Relaxed point defects in Zr2Cu2GeSi (I4mm)

Each is one defect in a periodic cell, named by the atoms that it adds and removes. Nearby atoms may have rearranged, and its site needn't be the most stable one. Unless it was free, the lattice is the bulk crystal's, which may come from another functional.

One Zr vacancy (Cu18Ge9Si9Zr17), relaxed in r2SCAN:
53
Lattice="5.6621 5.6621 6.7183 5.6621 -5.6621 6.7183 22.6483 0 13.4366" pbc="T T T"
Ge 7.552 0 5.022
Cu 5.662 -3.72 6.714
Cu 7.574 -1.889 6.712
Cu 9.433 0 6.706
Cu 7.574 1.889 6.712
Cu 5.662 3.72 6.714
Si 7.547 -3.777 8.298
Si 7.55 0 8.323
Si 11.324 0 8.286
Si 7.547 3.777 8.298
Zr 9.434 -1.89 8.945
Zr 9.434 1.89 8.945
Zr 11.324 -3.787 11.107
Zr 15.111 0 11.107
Zr 11.324 3.787 11.107
Ge 16.986 -1.89 11.74
Ge 13.135 -1.811 11.747
Ge 13.135 1.811 11.747
Ge 16.986 1.89 11.74
Cu 16.986 -3.771 13.425
Cu 15.097 -1.912 13.43
Cu 18.875 -1.912 13.43
Cu 13.266 0 13.433
Cu 16.986 0 13.441
Cu 20.706 0 13.433
Cu 15.097 1.912 13.43
Cu 18.875 1.912 13.43
Cu 16.986 3.771 13.425
Si 16.986 -1.888 15.041
Si 20.764 -1.885 15.016
Si 16.986 1.888 15.041
Si 20.764 1.885 15.016
Zr 18.876 -3.772 15.663
Zr 15.101 0 15.665
Zr 18.871 0 15.665
Zr 22.648 0 15.681
Zr 18.876 3.772 15.663
Zr 20.751 -1.897 17.809
Zr 24.545 -1.897 17.809
Zr 20.751 1.897 17.809
Zr 24.545 1.897 17.809
Ge 26.499 -3.851 18.465
Ge 22.648 0 18.454
Ge 26.42 0 18.458
Ge 26.499 3.851 18.465
Cu 26.398 -1.889 20.148
Cu 24.539 0 20.143
Cu 26.398 1.889 20.148
Cu 28.31 0 20.159
Si 26.422 0 21.76
Zr 28.31 -1.885 22.383
Zr 28.31 1.885 22.383
Zr 30.186 0 24.544

One Cu vacancy (Cu17Ge9Si9Zr18), relaxed in r2SCAN:
53
Lattice="5.6621 5.6621 6.7183 5.6621 -5.6621 6.7183 22.6483 0 13.4366" pbc="T T T"
Ge 7.547 -0.003 5.034
Cu 7.615 -1.885 6.722
Cu 5.662 -0.013 6.718
Cu 9.448 0.017 6.719
Cu 7.547 1.887 6.721
Cu 5.662 3.787 6.718
Si 7.546 -3.775 8.292
Si 7.547 -0.002 8.307
Si 11.324 0.005 8.319
Si 7.547 3.777 8.307
Zr 9.443 -1.888 8.956
Zr 13.206 -1.888 8.956
Zr 9.432 1.887 8.954
Zr 11.324 -3.775 11.101
Zr 11.324 0.013 11.105
Zr 15.098 0.007 11.089
Zr 11.324 3.762 11.105
Ge 16.986 -1.888 11.728
Ge 16.986 1.887 11.738
Ge 13.209 -1.885 11.752
Ge 13.185 1.887 11.788
Cu 16.986 -3.775 13.436
Cu 15.11 -1.904 13.437
Cu 18.862 -1.904 13.437
Cu 13.277 -0.002 13.44
Cu 16.986 -0.002 13.438
Cu 20.695 -0.002 13.44
Cu 15.111 1.887 13.438
Cu 18.862 1.887 13.438
Cu 16.986 3.777 13.438
Si 16.986 -1.893 15.037
Si 20.763 -1.885 15.025
Si 16.986 1.887 15.038
Si 20.764 1.887 15.01
Zr 22.648 0.021 15.641
Zr 18.878 -3.775 15.672
Zr 15.105 0.001 15.675
Zr 18.868 0.001 15.675
Zr 20.76 -1.895 17.808
Zr 24.537 -1.895 17.808
Zr 20.756 1.887 17.818
Zr 24.54 1.887 17.818
Ge 22.648 0.001 18.447
Ge 26.449 -3.775 18.507
Ge 26.425 -0.003 18.47
Ge 26.425 3.777 18.47
Cu 26.357 -1.885 20.158
Cu 24.525 0.017 20.155
Cu 26.426 1.887 20.157
Si 26.425 -0.002 21.743
Zr 28.31 -1.909 22.359
Zr 28.31 1.887 22.381
Zr 30.199 0.007 24.526

One Ge vacancy (Cu18Ge8Si9Zr18), relaxed in r2SCAN:
53
Lattice="5.6621 5.6621 6.7183 5.6621 -5.6621 6.7183 22.6483 0 13.4366" pbc="T T T"
Ge 7.57 0 5.03
Cu 5.662 -3.769 6.705
Cu 7.549 -1.882 6.721
Cu 5.662 0 6.718
Cu 9.474 0 6.692
Cu 7.549 1.882 6.721
Cu 5.662 3.769 6.705
Si 7.547 -3.777 8.299
Si 7.545 0 8.323
Si 11.324 0 8.275
Si 7.547 3.777 8.299
Zr 9.435 -1.889 8.937
Zr 9.435 1.889 8.937
Zr 11.324 -3.785 11.1
Zr 11.324 0 11.08
Zr 15.109 0 11.1
Zr 11.324 3.785 11.1
Ge 13.229 -1.905 11.731
Ge 16.986 -1.908 11.748
Ge 13.229 1.905 11.731
Ge 16.986 1.908 11.748
Cu 16.986 -3.812 13.41
Cu 15.104 -1.887 13.44
Cu 18.868 -1.887 13.44
Cu 13.217 0 13.424
Cu 16.986 0 13.437
Cu 20.755 0 13.424
Cu 15.104 1.887 13.44
Cu 18.868 1.887 13.44
Cu 16.986 3.812 13.41
Si 16.986 -1.883 15.041
Si 20.763 -1.885 15.017
Si 16.986 1.883 15.041
Si 20.763 1.885 15.017
Zr 22.648 0 15.645
Zr 18.875 -3.773 15.655
Zr 15.096 0 15.672
Zr 18.876 0 15.672
Zr 18.875 3.773 15.655
Zr 20.801 -1.848 17.798
Zr 24.496 -1.848 17.798
Zr 20.801 1.848 17.798
Zr 24.496 1.848 17.798
Ge 26.406 -3.758 18.45
Ge 26.406 3.758 18.45
Ge 26.402 0 18.466
Cu 24.498 0 20.128
Cu 26.423 -1.882 20.158
Cu 26.423 1.882 20.158
Si 26.427 0 21.759
Zr 28.31 -1.89 22.39
Zr 28.31 1.89 22.39
Zr 30.188 0 24.536

One Si vacancy (Cu18Ge9Si8Zr18), relaxed in r2SCAN:
53
Lattice="5.6621 5.6621 6.7183 5.6621 -5.6621 6.7183 22.6483 0 13.4366" pbc="T T T"
Ge 7.541 0 5.007
Cu 7.552 -1.883 6.715
Cu 5.662 0 6.715
Cu 9.458 0 6.732
Cu 7.552 1.883 6.715
Si 7.559 -3.765 8.319
Si 7.57 0 8.304
Si 7.559 3.765 8.319
Zr 9.456 -1.868 8.959
Zr 13.192 -1.868 8.959
Zr 9.456 1.868 8.959
Zr 13.192 1.868 8.959
Zr 11.324 -3.771 11.084
Zr 15.095 0 11.084
Zr 11.324 3.771 11.084
Zr 11.324 0 11.158
Ge 16.986 -1.879 11.726
Ge 16.986 1.879 11.726
Ge 13.212 -1.888 11.754
Ge 13.212 1.888 11.754
Cu 15.103 -1.89 13.433
Cu 18.869 -1.89 13.433
Cu 13.22 0 13.447
Cu 16.986 0 13.433
Cu 20.753 0 13.447
Cu 15.103 1.89 13.433
Cu 18.869 1.89 13.433
Cu 16.986 -3.796 13.45
Cu 16.986 3.796 13.45
Si 16.986 -1.908 15.022
Si 20.751 -1.897 15.037
Si 16.986 1.908 15.022
Si 20.751 1.897 15.037
Zr 15.11 0 15.658
Zr 18.862 0 15.658
Zr 22.648 0 15.678
Zr 20.76 -1.889 17.819
Zr 24.537 -1.889 17.819
Zr 20.76 1.889 17.819
Zr 24.537 1.889 17.819
Ge 26.431 0 18.444
Ge 26.422 -3.774 18.473
Ge 22.648 0 18.499
Ge 26.422 3.774 18.473
Cu 28.31 -3.767 20.165
Cu 26.421 -1.883 20.151
Cu 24.514 0 20.169
Cu 26.421 1.883 20.151
Cu 28.31 3.767 20.165
Si 26.402 0 21.74
Zr 28.31 -1.876 22.376
Zr 28.31 1.876 22.376
Zr 30.201 0 24.52
